Relaxed surfaces of CsIO3 (R3m)

Miller indices refer to the conventional cell with roughly a = 6.5 Å, c = 8.0 Å. A slab's termination, or an adsorbate's site, needn't be the most stable one. Unless it was free, the lattice is the bulk crystal's, which may come from another functional.

A (11-20) slab (5 Cs, 5 I and 15 O atoms), relaxed in r2SCAN+rVV10:
25
Lattice="4.6196 0 0 -0.0377 6.5196 0 0 0 32.2493" pbc="T T F"
O 2.276 1.645 8.378
I 2.16 2.987 9.562
O 0.37 3.297 9.61
Cs 4.531 6.448 9.56
O 2.376 2.043 11.096
O 2.336 5.28 11.41
O 0.401 0.102 12.818
I 2.166 6.401 12.83
Cs 4.585 3.269 12.871
O 2.32 5.217 14.2
O 2.353 1.964 14.74
I 2.186 3.124 16.125
O 0.384 3.349 16.125
Cs 4.548 6.494 16.125
O 2.353 1.964 17.51
O 2.32 5.217 18.049
O 0.401 0.102 19.432
Cs 4.585 3.269 19.378
I 2.166 6.401 19.419
O 2.336 5.28 20.84
O 2.376 2.043 21.154
O 0.37 3.297 22.639
I 2.16 2.987 22.687
Cs 4.531 6.448 22.689
O 2.276 1.645 23.871

A (10-14) slab (6 Cs, 6 I and 18 O atoms), relaxed in r2SCAN+rVV10 with the first 12 atoms held:
30
Lattice="6.5464 0 0 0 8.0122 0 0 0 27.527" pbc="T T F"
I 0 6.758 11.819
Cs 0 2.706 11.949
O 3.273 2.864 12.363
O 1.885 5.133 13.16
O 4.661 5.133 13.16
I 3.273 4.094 13.699
Cs 3.273 0.042 13.828
O 0 0.201 14.243
O 1.388 2.469 15.04
O 5.158 2.469 15.04
I 0 1.431 15.578
Cs 0 5.391 15.708
Cs 0 0.292 8.328
O 3.273 0.088 8.632
O 1.876 2.393 9.414
O 4.67 2.393 9.414
I 3.273 1.361 9.926
Cs 3.273 5.25 9.959
O 0 5.599 10.436
O 1.391 7.821 11.34
O 5.156 7.821 11.34
O 3.273 5.522 16.241
O 1.89 7.843 16.946
O 4.656 7.843 16.946
Cs 3.273 2.724 17.474
I 3.273 6.82 17.502
O 0 2.771 18.261
O 1.431 5.104 18.836
O 5.115 5.104 18.836
I 0 4.169 19.397

A (11-23) slab (6 Cs, 6 I and 18 O atoms), relaxed in r2SCAN+rVV10 with the first 12 atoms held:
30
Lattice="4.6196 0 0 0.0188 10.3465 0 0 0 28.4422" pbc="T T F"
O 0.356 7.246 12.002
O 2.304 2.231 12.315
Cs 4.527 0.041 12.927
O 2.304 4.866 13.19
I 2.138 3.183 13.852
O 0.337 3.113 14.065
O 2.304 8.444 14.378
Cs 4.527 6.254 14.99
O 2.285 0.732 15.252
I 2.138 9.396 15.914
O 0.337 9.326 16.127
O 2.285 4.31 16.44
O 2.177 0.003 8.215
Cs 4.49 8.485 8.684
O 2.162 2.752 9.016
I 2.092 1.074 9.664
O 0.312 0.94 10.066
O 2.239 6.448 10.097
Cs 4.472 4.131 10.442
O 2.354 9.003 11.196
I 2.151 7.277 11.695
Cs 4.492 2.122 16.9
O 2.342 6.904 17.533
I 2.123 5.164 18.024
O 0.325 5.171 18.26
O 2.35 10.237 18.883
Cs 4.589 8.296 18.972
O 2.147 2.658 19.13
I 2.055 1.171 20.13
O 0.28 0.954 20.407

A (0001) slab (6 Cs, 6 I and 18 O atoms), relaxed in r2SCAN+rVV10 with the first 10 atoms held:
30
Lattice="6.5464 0 0 3.2732 5.6693 0 0 0 30.8514" pbc="T T F"
Cs 3.273 1.89 13.502
O 6.546 2.176 13.841
O 5.158 4.581 13.841
O 7.935 4.581 13.841
I 6.546 3.78 14.693
Cs 0 0 16.159
O 3.273 0.287 16.497
O 1.885 2.691 16.497
O 4.661 2.691 16.497
I 3.273 1.89 17.349
Cs 0 0 7.975
O 3.273 0.267 8.416
O 1.868 2.701 8.416
O 4.678 2.701 8.416
I 3.273 1.89 9.21
Cs 6.546 3.78 10.537
O 1.401 0.809 11.172
O 5.145 0.809 11.172
O 3.273 4.052 11.172
I 0 0 11.982
Cs 6.546 3.78 18.698
O 1.396 0.806 19.337
O 5.151 0.806 19.337
O 3.273 4.058 19.337
I 0 0 20.168
Cs 3.273 1.89 21.441
O 6.546 2.152 22.1
O 5.137 4.593 22.1
O 7.956 4.593 22.1
I 6.546 3.78 22.881

A (13-41) slab (7 Cs, 7 I and 21 O atoms), relaxed in r2SCAN+rVV10 with the first 14 atoms held:
35
Lattice="6.5197 0 0 3.3132 9.8017 0 0 0 28.253" pbc="T T F"
O 6.578 2.908 11.93
O 5.211 5.879 12.35
I 6.343 1.211 12.531
O 8.471 6.045 12.818
Cs 6.496 8.76 13.329
O 3.345 8.356 13.472
O 5.184 1.525 13.892
I 3.11 6.659 14.073
O 1.925 1.691 14.361
Cs 6.469 4.406 14.871
O 3.319 4.001 15.015
O 8.471 6.972 15.435
I 3.084 2.304 15.616
O 5.211 7.138 15.903
O 4.809 9.479 8.317
Cs 6.221 2.263 8.745
O 3.144 1.874 8.895
I 2.855 0.16 9.392
O 5.222 4.938 9.752
Cs 3.246 7.655 10.306
O 6.626 7.275 10.387
O 1.929 0.412 10.931
I 6.365 5.583 10.99
O 5.206 0.612 11.239
Cs 3.229 3.281 11.859
Cs 6.432 0.116 16.423
O 6.59 9.469 16.5
O 1.91 2.646 16.942
I 6.238 7.84 17.222
O 5.27 2.819 17.304
O 6.652 5.138 18.021
Cs 3.181 5.534 17.998
O 4.95 8.195 18.414
I 6.227 3.502 18.688
O 4.944 3.901 19.858

A (21-31) slab (6 Cs, 6 I and 18 O atoms), relaxed in r2SCAN+rVV10 with the first 13 atoms held:
30
Lattice="4.6196 0 0 -0.0565 10.3126 0 0 0 29.3595" pbc="T T F"
O 2.323 2.253 12.329
O 2.304 5.502 12.892
Cs 4.508 10.239 13.014
I 2.157 2.911 14.013
O 0.356 3.124 14.084
O 2.285 8.436 14.398
O 2.323 1.372 14.962
Cs 4.527 6.109 15.083
I 2.119 9.093 16.082
O 0.318 9.306 16.153
O 2.304 4.305 16.467
O 2.285 7.554 17.031
Cs 4.546 1.979 17.152
O 2.229 10.263 8.237
Cs 4.512 8.218 8.964
I 2.16 0.797 9.816
O 0.369 1.083 9.942
O 2.351 6.42 10.281
O 2.295 9.671 10.903
Cs 4.545 4.073 11.101
I 2.152 7.061 11.973
O 0.343 7.248 11.97
I 2.085 4.864 18.181
O 0.297 5.174 18.171
O 2.37 0.208 18.354
O 2.207 3.296 19.037
Cs 4.449 8.099 19.271
I 2.08 0.644 20.107
O 0.283 0.823 20.056
O 2.187 9.317 20.825

A (01-11) slab (7 Cs, 7 I and 21 O atoms), relaxed in r2SCAN+rVV10 with the first 15 atoms held:
35
Lattice="6.5464 0 0 -3.2732 9.7796 0 0 0 27.5783" pbc="T T F"
Cs 3.273 3.156 11.727
O 0 3.598 11.689
I 0 0.866 12.417
O -1.885 6.06 12.809
O 1.885 6.06 12.809
O 3.273 9.022 13.229
Cs 0 8.58 13.267
I 3.273 6.29 13.957
O 1.885 1.705 14.349
O 4.661 1.705 14.349
Cs 0 4.225 14.806
O 3.273 4.666 14.769
I 3.273 1.935 15.496
O -1.388 7.129 15.889
O 1.388 7.129 15.889
O -1.423 9.361 8.249
O 1.423 9.361 8.249
Cs 0 1.958 8.53
I 0 9.523 9.338
O -1.409 4.765 9.639
O 1.409 4.765 9.639
Cs 3.273 7.31 9.733
O 0 7.932 10.223
I 0 5.131 10.702
O 1.396 0.657 11.291
O 5.15 0.657 11.291
Cs 3.273 9.713 16.173
O 3.273 0.294 16.294
I 0 7.437 17.009
O 1.401 2.927 17.458
O 5.145 2.927 17.458
Cs 3.273 5.264 17.725
O 0 5.911 17.988
I 0 2.836 18.6
O 0 1.118 19.086
